Relaxed structures from a DFT study of these cases:
- RuO4 adsorbed on amorphous Si3N4 with 4.3 F and 4.3 NH per nm²
- the reaction RuO4 → RuO3* + O* (with further changes of bonds, opening one of the surface's Si-N bonds) on amorphous Si3N4 with 4.3 F and 4.3 NH per nm²
- the reaction RuO4 → RuO4* (with its Ru=O added across a bond of the surface's Si, which opens) on amorphous Si3N4 with 4.3 F and 4.3 NH per nm²
- the reaction RuO4 → RuO4* (in which the surface's N-Si bond parts) on amorphous Si3N4 with 4.3 F and 4.3 NH per nm²
- the reaction F* + RuO4 → RuO4F* (bound by one of its O in the place of that F) on amorphous Si3N4 with 4.3 F and 4.3 NH per nm²
- the reaction N-H* + RuO4 → N-RuO3(OH)* on amorphous Si3N4 with 4.3 F and 4.3 NH per nm²

They can include metastable forms and reference structures, such as a clean host or a free molecule. Learned potentials proposed many of the starting structures, and made any amorphous part.

A slab (F5H18N41O4RuSi31), relaxed in r2SCAN+rVV10 with the first 39 atoms held:
100
Lattice="10.7284 0 0 0.5929 10.8538 0 0 0 25" pbc="T T F"
H 2.188 4.547 6
H 5.754 2.33 6.18
H 10.494 4.26 6.169
H 3.997 7.335 6.398
H 6.981 8.052 6.418
H 3.483 2.948 6.589
H 6.258 10.457 6.727
H 5.228 4.858 6.786
Si 1.007 4.578 6.898
H 1.956 8.568 7.009
H 10.335 1.802 7.178
N 3.734 6.919 7.282
Si 5.192 1.868 7.478
N 3.711 2.662 7.536
N 8.811 6.255 7.483
H 2.967 10.382 7.474
N 5.474 0.144 7.553
H 8.732 0.884 7.606
H 11.187 8.916 7.608
N 0.959 6.191 7.706
Si 7.428 7.49 7.714
N 8.138 0.096 7.828
Si 4.791 5.75 7.882
Si 2.231 7.385 7.867
N 10.335 8.554 8.019
N 1.193 3.546 8.275
Si 10.277 6.88 8.401
N 3.258 10.443 8.433
Si 10.619 2.415 8.501
N 6.178 6.616 8.522
Si 6.696 0.455 8.708
N 6.376 2.136 8.839
Si 2.89 3.427 8.774
Si 9.291 9.658 8.783
Si 8.696 4.95 8.914
N 7.897 8.588 8.904
N 9.094 3.269 8.985
N 3.942 4.813 9.137
N 2.371 7.853 9.543
Si 2.238 0.803 9.617
N 0.524 1.118 9.601
Si 3.468 9.266 9.638
Si 7.498 3.035 9.811
N 9.792 5.975 9.798
N 7.265 4.739 9.872
N 3.075 2.269 10.005
N 4.981 8.69 10.011
Si 6.639 8.928 10.021
Si 6.397 6.187 10.201
N 7.138 10.538 10.327
N 9.725 10.429 10.354
Si 3.895 5.113 10.82
N 3.343 10.555 10.826
Si 10.552 0.214 11.027
Si 1.935 7.101 11.108
N 6.967 7.588 11.076
N 4.978 6.302 11.195
N 2.274 5.378 11.275
N 7.809 2.456 11.408
Si 10.004 5.778 11.47
Si 8.431 10.32 11.507
Si 3.662 2.491 11.627
N 4.639 3.84 11.639
Si 4.739 7.951 11.613
N 10.498 4.146 11.846
N 11.09 7.091 11.781
N 3.039 8.053 12.045
N 0.845 9.695 12.142
N 4.78 1.296 12.154
Si 9.436 2.778 12.236
Si 4.401 10.755 12.235
N 10.516 1.416 12.278
N 8.839 8.843 12.305
Si 1.429 4.295 12.362
Si 6.492 1.766 12.473
N 8.653 6.02 12.501
Si 7.84 7.499 12.511
N 2.228 2.776 12.581
H 4.952 4.14 12.558
Si 10.467 8.468 12.624
N 5.245 9.304 12.615
N 7.401 0.399 12.875
Si 2.32 9.381 12.947
Si 1.308 1.466 13.23
N 2.404 0.097 13.295
H 8.658 5.464 13.348
H 5.542 9.188 13.579
F 6.31 2.789 13.673
F 8.969 3.065 13.727
F 1.393 5.003 13.791
F 6.954 7.525 13.831
H 7.978 10.762 13.757
O 10.367 8.17 14.225
O 4.193 6.641 14.286
N 2.294 8.602 14.527
F 0.834 1.813 14.693
H 11.126 7.795 14.683
Ru 3.536 7.759 15.39
O 4.753 8.87 15.8
O 2.847 7.009 16.733

A slab (F5H18N41Si31), relaxed in r2SCAN+rVV10 with the first 39 atoms held:
95
Lattice="10.7284 0 0 0.5929 10.8538 0 0 0 25" pbc="T T F"
H 2.188 4.547 6
H 5.754 2.33 6.18
H 10.494 4.26 6.169
H 3.997 7.335 6.398
H 6.981 8.052 6.418
H 3.483 2.948 6.589
H 6.258 10.457 6.727
H 5.228 4.858 6.786
Si 1.007 4.578 6.898
H 1.956 8.568 7.009
H 10.335 1.802 7.178
N 3.734 6.919 7.282
Si 5.192 1.868 7.478
N 3.711 2.662 7.536
N 8.811 6.255 7.483
H 2.967 10.382 7.474
N 5.474 0.144 7.553
H 8.732 0.884 7.606
H 11.187 8.916 7.608
N 0.959 6.191 7.706
Si 7.428 7.49 7.714
N 8.138 0.096 7.828
Si 4.791 5.75 7.882
Si 2.231 7.385 7.867
N 10.335 8.554 8.019
N 1.193 3.546 8.276
Si 10.277 6.88 8.401
N 3.258 10.443 8.433
Si 10.619 2.415 8.501
N 6.178 6.616 8.522
Si 6.696 0.455 8.708
N 6.376 2.136 8.84
Si 2.89 3.427 8.774
Si 9.291 9.658 8.783
Si 8.696 4.95 8.914
N 7.897 8.588 8.904
N 9.094 3.269 8.985
N 3.942 4.813 9.137
N 2.371 7.853 9.543
Si 2.182 0.797 9.594
N 0.472 1.092 9.58
Si 3.463 9.252 9.643
Si 7.535 2.989 9.78
N 9.799 5.958 9.788
N 7.279 4.707 9.912
N 3.071 2.228 10.008
N 5.019 8.768 10.115
Si 6.718 8.997 10.093
Si 6.454 6.199 10.22
N 7.035 10.677 10.271
N 9.61 10.4 10.386
Si 3.976 5.013 10.846
N 3.157 10.512 10.817
Si 10.534 0.073 10.98
Si 7.756 0.38 11.241
N 8.103 2.11 11.163
N 5.038 6.245 11.213
Si 1.993 7.036 11.165
N 6.968 7.676 11.208
N 2.366 5.293 11.331
Si 10.028 5.661 11.448
N 4.688 3.675 11.621
Si 4.849 7.914 11.64
Si 3.679 2.348 11.657
N 10.56 4.016 11.764
N 0.399 6.921 11.827
N 0.836 9.5 11.832
Si 9.509 2.643 12.127
N 3.134 7.998 12.176
N 4.52 1.015 12.337
N 10.507 1.245 12.298
Si 1.467 4.17 12.348
Si 3.98 10.609 12.285
H 5.229 3.904 12.445
N 8.594 5.796 12.385
N 2.218 2.608 12.59
Si 7.903 7.332 12.658
Si 10.575 8.332 12.718
N 7.3 0.003 12.833
N 5.209 9.382 12.836
N 8.979 8.501 13.046
Si 2.041 9.187 13.019
H 8.518 5.119 13.136
H 8.391 9.908 13.137
Si 5.683 0.062 13.184
Si 1.221 1.348 13.286
N 2.743 10.72 13.446
F 8.862 3.022 13.536
F 1.396 4.825 13.8
F 6.748 7.14 13.767
H 4.971 9.021 13.763
N 0.951 8.475 14.072
F 5.442 0.147 14.743
F 0.758 1.825 14.715
H 1.101 7.759 14.764

A slab (F5H18N41O4RuSi31), relaxed in r2SCAN+rVV10 with the first 39 atoms held:
100
Lattice="10.7284 0 0 0.5929 10.8538 0 0 0 25" pbc="T T F"
H 2.188 4.547 6
H 5.754 2.33 6.18
H 10.494 4.26 6.169
H 3.997 7.335 6.398
H 6.981 8.052 6.418
H 3.483 2.948 6.589
H 6.258 10.457 6.727
H 5.228 4.858 6.786
Si 1.007 4.578 6.898
H 1.956 8.568 7.009
H 10.335 1.802 7.178
N 3.734 6.919 7.282
Si 5.192 1.868 7.478
N 3.711 2.662 7.536
N 8.811 6.255 7.483
H 2.967 10.382 7.474
N 5.474 0.144 7.553
H 8.732 0.884 7.606
H 11.187 8.916 7.608
N 0.959 6.191 7.706
Si 7.428 7.49 7.714
N 8.138 0.096 7.828
Si 4.791 5.75 7.882
Si 2.231 7.385 7.867
N 10.335 8.554 8.019
N 1.193 3.546 8.275
Si 10.277 6.88 8.401
N 3.258 10.443 8.433
Si 10.619 2.415 8.501
N 6.178 6.616 8.522
Si 6.696 0.455 8.708
N 6.376 2.136 8.839
Si 2.89 3.427 8.774
Si 9.291 9.658 8.783
Si 8.696 4.95 8.914
N 7.897 8.588 8.904
N 9.094 3.269 8.985
N 3.942 4.813 9.137
N 2.371 7.853 9.543
Si 2.245 0.795 9.62
N 0.526 1.144 9.572
Si 3.467 9.259 9.639
Si 7.51 3.02 9.797
N 9.796 5.945 9.792
N 7.259 4.725 9.884
N 3.077 2.255 10.012
Si 6.629 8.905 10.034
N 4.962 8.639 10.053
Si 6.423 6.19 10.214
N 7.058 10.532 10.337
N 9.641 10.51 10.309
Si 3.94 5.072 10.837
N 3.357 10.547 10.82
Si 10.518 0.265 10.919
Si 1.942 7.075 11.108
N 7.063 7.572 11.056
N 8.273 2.424 11.188
N 2.322 5.352 11.301
N 5.017 6.274 11.251
Si 10.03 5.762 11.468
Si 8.379 10.423 11.466
N 4.655 3.75 11.611
Si 4.659 7.919 11.649
N 0.916 9.673 11.644
Si 3.642 2.429 11.651
N 11.073 7.087 11.71
N 10.585 4.163 11.887
Si 9.583 2.774 12.23
N 2.993 7.989 12.167
N 10.558 1.344 12.311
Si 4.223 10.611 12.312
N 4.562 1.169 12.354
Si 1.499 4.274 12.407
Si 10.555 8.583 12.424
N 8.876 8.953 12.385
H 5.138 3.998 12.465
N 8.727 6.075 12.546
Si 7.896 7.549 12.509
N 2.226 2.708 12.619
N 5.234 9.238 12.645
N 7.414 0.676 12.739
Si 2.036 9.309 12.913
Si 5.932 1.273 13.343
Si 1.296 1.383 13.279
H 8.646 5.467 13.351
N 2.848 10.762 13.385
H 8.112 0.665 13.489
H 5.397 9.072 13.633
F 8.99 3.036 13.69
F 6.146 2.771 13.819
F 1.513 4.979 13.837
F 7 7.547 13.829
N 0.749 8.736 13.892
H 0.813 8.036 14.617
O 5.54 0.441 14.728
F 0.846 1.795 14.736
O 8.15 0.197 15.505
Ru 7.182 10.818 16.191
O 6.972 9.178 16.49
O 6.367 1.078 17.425
